Relaxed structures from a DFT study of Re on Mo's site beside O on S's site in free-standing monolayer 2H-MoS2

They can include metastable forms and reference structures, such as a clean host or a free molecule. Learned potentials proposed many of the starting structures, and made any amorphous part.

A slab (Mo35OReS71, charge -1), relaxed in rev-vdW-DF2:
108
Lattice="19.0201 0 0 -9.5101 16.4719 0 0 0 19" pbc="T T F"
S -0.001 1.83 7.835
S 3.175 1.849 7.968
S 6.342 1.835 8.017
S 9.51 1.836 8.026
S 12.678 1.835 8.017
S 15.845 1.849 7.969
S -1.599 4.578 7.97
S 1.599 4.578 7.97
S 4.762 4.585 8.012
S 7.927 4.577 8.029
S 11.093 4.577 8.029
S 14.258 4.585 8.012
S -3.172 7.323 8.012
S 0 7.332 7.998
S 3.172 7.323 8.012
S 6.343 7.321 8.03
S 9.51 7.321 8.034
S 12.677 7.322 8.03
S -4.755 10.065 8.025
S -1.586 10.069 8.018
S 1.587 10.069 8.018
S 4.755 10.065 8.025
S 7.921 10.059 8.031
S 11.099 10.059 8.031
S -6.34 12.805 8.011
S -3.167 12.812 8.02
S 0 12.815 8.019
S 3.168 12.811 8.02
S 6.34 12.805 8.011
S 9.51 12.79 8.005
S -7.949 15.551 7.995
S -4.754 15.557 7.999
S -1.585 15.56 8.019
S 1.585 15.56 8.019
S 4.754 15.557 7.998
S 7.949 15.552 7.994
Mo 3.161 0.026 9.537
Mo 15.859 0.027 9.536
Re 0.001 0.096 9.475
Mo -1.537 2.72 9.486
Mo 1.536 2.72 9.486
Mo 0 5.477 9.537
Mo 6.331 0.002 9.575
Mo 9.51 0.004 9.587
Mo 12.689 0.002 9.575
Mo 4.739 2.749 9.568
Mo 7.92 2.746 9.59
Mo 11.099 2.746 9.59
Mo 14.281 2.749 9.568
Mo -3.16 5.485 9.566
Mo 3.16 5.485 9.566
Mo 6.338 5.489 9.59
Mo 9.51 5.491 9.598
Mo 12.682 5.489 9.59
Mo -4.749 8.232 9.59
Mo -1.585 8.231 9.575
Mo 1.585 8.231 9.575
Mo 4.749 8.232 9.589
Mo 7.926 8.234 9.598
Mo 11.094 8.234 9.598
Mo -6.336 10.987 9.589
Mo -3.169 10.982 9.586
Mo 0 10.984 9.583
Mo 3.169 10.982 9.586
Mo 6.336 10.987 9.589
Mo 9.51 10.98 9.59
Mo -4.764 13.731 9.574
Mo -1.584 13.73 9.584
Mo 1.584 13.73 9.584
Mo 4.764 13.731 9.574
Mo 7.935 13.708 9.567
Mo 11.086 13.708 9.567
O 0 1.833 10.551
S 3.1 1.842 11.101
S 6.318 1.83 11.141
S 12.702 1.83 11.141
S 15.92 1.842 11.101
S -1.554 4.515 11.095
S 1.555 4.514 11.095
S 4.735 4.572 11.139
S 14.285 4.572 11.139
S -3.156 7.304 11.143
S 0 7.295 11.125
S 3.156 7.304 11.143
S -1.583 10.059 11.146
S 1.583 10.059 11.146
S -6.348 12.828 11.144
S -3.176 12.819 11.143
S 0 12.814 11.149
S 3.176 12.819 11.143
S 6.349 12.828 11.144
S 9.51 12.822 11.145
S -7.99 15.623 11.064
S -4.788 15.576 11.124
S -1.595 15.562 11.146
S 1.595 15.562 11.146
S 4.788 15.576 11.124
S 7.991 15.623 11.064
S 9.51 1.832 11.154
S 7.918 4.572 11.159
S 11.102 4.572 11.159
S 6.334 7.317 11.158
S 9.51 7.321 11.165
S 12.686 7.317 11.158
S -4.751 10.068 11.153
S 4.751 10.067 11.153
S 7.92 10.069 11.156
S 11.1 10.069 11.156
